Relaxed structures: P42/mnm MgF2(101) on P-3m1 CaMg2Bi2(0001)

3 cells of MgF2(101) on 4 of CaMg2Bi2(0001), with [010] along [11-20]; the film is strained by +3.2% and −0.5% in the plane and −1.0% along its normal. The learned potential PET-MAD placed the film on the substrate, for up to three pairs of terminations. DFT then relaxed up to 6 Å on each side of the interface, with the rest of the substrate held and the rest of the film rigid, and the same atoms of each slab alone.

The interface (24 Bi, 12 Ca, 96 F and 72 Mg atoms), relaxed in r2SCAN+rVV10:
204
Lattice="4.7341 0 0 0 16.3994 0 0 0 56" pbc="T T F"
Mg 2.366 1.37 7.218
Mg 4.733 5.47 7.218
Mg 2.366 9.57 7.218
Mg 4.733 13.67 7.218
Bi 0.001 2.736 7.837
Bi 2.368 6.836 7.837
Bi 0.001 10.936 7.837
Bi 2.368 15.035 7.837
Ca 0.005 0.002 9.806
Ca 2.372 4.101 9.806
Ca 0.005 8.201 9.806
Ca 2.372 12.301 9.806
Bi 2.367 1.367 11.665
Bi 0 5.466 11.665
Bi 2.367 9.566 11.665
Bi 0 13.666 11.665
Mg 0 2.733 12.658
Mg 2.367 6.833 12.658
Mg 0 10.933 12.658
Mg 2.367 15.033 12.658
Mg 2.367 1.367 14.627
Mg 0 5.466 14.627
Mg 2.367 9.566 14.627
Mg 0 13.666 14.627
Bi 0 2.733 15.621
Bi 2.367 6.833 15.621
Bi 0 10.933 15.621
Bi 2.367 15.033 15.621
Ca 0 0 17.468
Ca 2.367 4.1 17.468
Ca 0 8.2 17.468
Ca 2.367 12.3 17.468
Bi 2.367 1.367 19.316
Bi 0 5.466 19.316
Bi 2.367 9.566 19.316
Bi 0 13.666 19.316
Mg 0 2.733 20.309
Mg 2.367 6.833 20.309
Mg 0 10.933 20.309
Mg 2.367 15.033 20.309
Mg 2.367 1.367 22.278
Mg 0 5.466 22.278
Mg 2.367 9.566 22.278
Mg 0 13.666 22.278
Bi 4.73 2.729 23.298
Bi 2.355 6.82 23.293
Bi 4.727 10.934 23.281
Bi 2.392 15.031 23.261
Ca 2.337 4.064 25.148
Ca 4.708 8.183 25.093
Ca 2.314 12.34 25.117
Ca 0.123 16.337 25.135
Bi 2.677 1.202 27.049
Bi 2.621 9.646 27.011
Bi 4.404 13.714 27.124
Bi 4.199 5.443 27.347
Mg 0.33 2.616 27.759
Mg 1.779 7.031 27.824
Mg 0.272 11.033 27.791
Mg 2.004 14.917 28.173
F 0.982 2.399 29.664
F 1.447 7.788 29.73
F 0.803 10.777 29.745
F 1.11 15.967 29.679
F 1.694 13.512 29.802
F 1.242 5.116 30.03
Mg 2.297 1.021 30.303
Mg 0.086 9.092 30.434
Mg 2.372 11.841 30.444
Mg 0.044 14.518 30.41
Mg 0.043 3.797 30.591
Mg 2.45 6.384 30.653
F 3.266 10.181 31.128
F 3.346 15.731 31.095
F 3.672 2.16 31.209
F 3.891 7.535 31.218
F 3.919 12.876 31.157
F 3.428 4.865 31.402
F 1.43 0.807 32.131
F 0.95 9.039 32.217
F 1.523 11.765 32.235
F 0.912 14.486 32.221
F 0.966 3.515 32.309
F 1.527 6.335 32.389
Mg 4.723 1.916 32.941
Mg 2.388 15.624 32.896
Mg 0.037 7.442 33.02
Mg 2.411 10.156 32.966
Mg 0.038 12.885 32.972
Mg 2.396 4.672 33.054
F 3.83 0.327 33.708
F 3.302 8.553 33.722
F 3.876 11.26 33.704
F 3.284 13.994 33.688
F 3.324 3.075 33.761
F 3.854 5.837 33.771
F 0.939 1.855 34.723
F 1.494 10.078 34.739
F 1.485 15.535 34.718
F 1.491 4.609 34.791
F 0.919 7.368 34.789
F 0.932 12.803 34.751
Mg 0.028 0.262 35.495
Mg 2.396 2.995 35.495
Mg 0.028 5.729 35.495
Mg 2.396 8.462 35.495
Mg 0.028 11.195 35.495
Mg 2.396 13.928 35.495
F 3.306 1.392 36.238
F 3.852 4.124 36.238
F 3.306 6.859 36.238
F 3.852 9.591 36.238
F 3.306 12.325 36.238
F 3.852 15.057 36.238
F 0.941 0.205 37.253
F 1.482 2.939 37.253
F 0.941 5.671 37.253
F 1.482 8.405 37.253
F 0.941 11.138 37.253
F 1.482 13.872 37.253
Mg 2.396 1.337 37.997
Mg 0.028 4.07 37.996
Mg 2.396 6.803 37.997
Mg 0.028 9.537 37.996
Mg 2.396 12.27 37.997
Mg 0.028 15.003 37.996
F 3.852 2.466 38.739
F 3.306 5.2 38.739
F 3.852 7.932 38.739
F 3.306 10.667 38.739
F 3.852 13.399 38.739
F 3.306 16.133 38.739
F 1.482 1.28 39.755
F 0.941 4.013 39.754
F 1.482 6.747 39.755
F 0.941 9.479 39.754
F 1.482 12.213 39.755
F 0.941 14.946 39.754
Mg 0.028 2.412 40.498
Mg 2.396 5.145 40.498
Mg 0.028 7.878 40.498
Mg 2.396 10.611 40.498
Mg 0.028 13.345 40.498
Mg 2.396 16.078 40.498
F 3.852 0.807 41.241
F 3.306 3.542 41.24
F 3.852 6.274 41.241
F 3.306 9.008 41.24
F 3.852 11.74 41.241
F 3.306 14.475 41.24
F 0.941 2.354 42.255
F 1.482 5.088 42.256
F 0.941 7.821 42.255
F 1.482 10.555 42.256
F 0.941 13.287 42.255
F 1.482 16.021 42.256
Mg 0.028 0.753 42.999
Mg 2.396 3.486 42.999
Mg 0.028 6.22 42.999
Mg 2.396 8.953 42.999
Mg 0.028 11.686 42.999
Mg 2.396 14.419 42.999
F 3.306 1.883 43.742
F 3.852 4.615 43.742
F 3.306 7.35 43.742
F 3.852 10.082 43.742
F 3.306 12.817 43.742
F 3.852 15.548 43.742
F 0.93 0.693 44.774
F 1.493 3.427 44.775
F 0.93 6.16 44.774
F 1.493 8.893 44.775
F 0.93 11.626 44.774
F 1.493 14.36 44.775
Mg 2.374 1.812 45.513
Mg 0.05 4.545 45.513
Mg 2.374 7.279 45.513
Mg 0.05 10.011 45.513
Mg 2.374 12.745 45.513
Mg 0.05 15.478 45.513
F 3.308 0.202 46.192
F 3.852 2.934 46.193
F 3.308 5.669 46.192
F 3.852 8.401 46.193
F 3.308 11.135 46.192
F 3.852 13.867 46.193
F 1.478 1.709 47.345
F 0.947 4.441 47.346
F 1.478 7.175 47.345
F 0.947 9.908 47.346
F 1.478 12.642 47.345
F 0.947 15.374 47.346
Mg 2.529 0.065 47.975
Mg 4.631 2.799 47.977
Mg 2.529 5.532 47.975
Mg 4.631 8.265 47.977
Mg 2.529 10.998 47.975
Mg 4.631 13.732 47.977
F 3.809 1.274 48.738
F 3.349 4.006 48.737
F 3.809 6.741 48.738
F 3.349 9.473 48.737
F 3.809 12.207 48.738
F 3.349 14.939 48.737

The strained slab of P42/mnm MgF2(101) alone (96 F and 48 Mg atoms), relaxed in r2SCAN+rVV10:
144
Lattice="4.7341 0 0 0 16.3994 0 0 0 32" pbc="T T F"
F 1.449 2.477 6.518
F 0.974 5.21 6.518
F 1.449 7.943 6.518
F 0.974 10.677 6.518
F 1.449 13.409 6.518
F 0.974 16.143 6.518
Mg 2.263 0.945 7.264
Mg 0.16 3.678 7.264
Mg 2.263 6.412 7.264
Mg 0.16 9.145 7.264
Mg 2.263 11.878 7.264
Mg 0.16 14.611 7.264
F 3.847 2.03 7.899
F 3.312 4.763 7.899
F 3.847 7.496 7.899
F 3.312 10.23 7.899
F 3.846 12.963 7.899
F 3.312 15.696 7.899
F 1.49 0.806 9.053
F 0.933 3.54 9.053
F 1.49 6.272 9.053
F 0.933 9.006 9.053
F 1.49 11.739 9.053
F 0.933 14.473 9.053
Mg 0.005 1.922 9.725
Mg 2.419 4.655 9.725
Mg 0.005 7.388 9.725
Mg 2.419 10.121 9.725
Mg 0.005 12.854 9.725
Mg 2.419 15.588 9.725
F 3.865 0.304 10.466
F 3.294 3.038 10.466
F 3.865 5.77 10.466
F 3.294 8.504 10.466
F 3.865 11.237 10.466
F 3.294 13.971 10.466
F 0.917 1.864 11.506
F 1.507 4.596 11.506
F 0.917 7.33 11.506
F 1.507 10.063 11.506
F 0.917 12.797 11.506
F 1.507 15.529 11.506
Mg 0.028 0.241 12.244
Mg 2.396 2.974 12.244
Mg 0.028 5.707 12.244
Mg 2.396 8.44 12.244
Mg 0.028 11.174 12.244
Mg 2.396 13.907 12.244
F 3.307 1.371 12.986
F 3.853 4.103 12.987
F 3.307 6.837 12.986
F 3.853 9.569 12.987
F 3.307 12.304 12.986
F 3.853 15.036 12.987
F 0.942 0.183 14.001
F 1.483 2.917 14.002
F 0.942 5.65 14.001
F 1.483 8.384 14.002
F 0.942 11.116 14.001
F 1.483 13.85 14.002
Mg 2.396 1.315 14.745
Mg 0.028 4.049 14.745
Mg 2.396 6.782 14.745
Mg 0.028 9.515 14.745
Mg 2.396 12.248 14.745
Mg 0.028 14.982 14.745
F 3.853 2.444 15.488
F 3.307 5.179 15.488
F 3.853 7.911 15.488
F 3.307 10.645 15.488
F 3.853 13.377 15.488
F 3.307 16.112 15.488
F 1.483 1.259 16.503
F 0.942 3.991 16.503
F 1.483 6.725 16.503
F 0.942 9.458 16.503
F 1.483 12.192 16.503
F 0.942 14.924 16.503
Mg 0.028 2.39 17.247
Mg 2.396 5.123 17.247
Mg 0.028 7.857 17.247
Mg 2.396 10.59 17.247
Mg 0.028 13.323 17.247
Mg 2.396 16.056 17.247
F 3.853 0.786 17.989
F 3.307 3.521 17.989
F 3.853 6.252 17.989
F 3.307 8.987 17.989
F 3.853 11.719 17.989
F 3.307 14.453 17.989
F 0.942 2.333 19.004
F 1.483 5.067 19.005
F 0.942 7.799 19.004
F 1.483 10.533 19.005
F 0.942 13.266 19.004
F 1.483 16 19.005
Mg 0.028 0.732 19.748
Mg 2.396 3.465 19.748
Mg 0.028 6.198 19.748
Mg 2.396 8.932 19.748
Mg 0.028 11.665 19.748
Mg 2.396 14.398 19.748
F 3.307 1.862 20.49
F 3.853 4.594 20.491
F 3.307 7.329 20.49
F 3.853 10.06 20.491
F 3.307 12.795 20.49
F 3.853 15.527 20.491
F 0.931 0.671 21.523
F 1.494 3.405 21.523
F 0.931 6.138 21.523
F 1.494 8.872 21.523
F 0.931 11.605 21.523
F 1.494 14.338 21.523
Mg 2.375 1.791 22.262
Mg 0.051 4.523 22.262
Mg 2.375 7.257 22.262
Mg 0.051 9.99 22.262
Mg 2.375 12.724 22.262
Mg 0.051 15.456 22.262
F 3.309 0.181 22.941
F 3.852 2.913 22.942
F 3.309 5.647 22.941
F 3.852 8.379 22.942
F 3.309 11.113 22.941
F 3.852 13.846 22.942
F 1.478 1.687 24.094
F 0.948 4.42 24.095
F 1.478 7.154 24.094
F 0.948 9.886 24.095
F 1.478 12.62 24.094
F 0.948 15.353 24.095
Mg 2.53 0.044 24.724
Mg 4.632 2.777 24.726
Mg 2.53 5.51 24.724
Mg 4.632 8.243 24.726
Mg 2.53 10.977 24.724
Mg 4.632 13.71 24.726
F 3.81 1.253 25.486
F 3.349 3.985 25.485
F 3.81 6.719 25.486
F 3.349 9.451 25.485
F 3.81 12.186 25.486
F 3.349 14.918 25.485
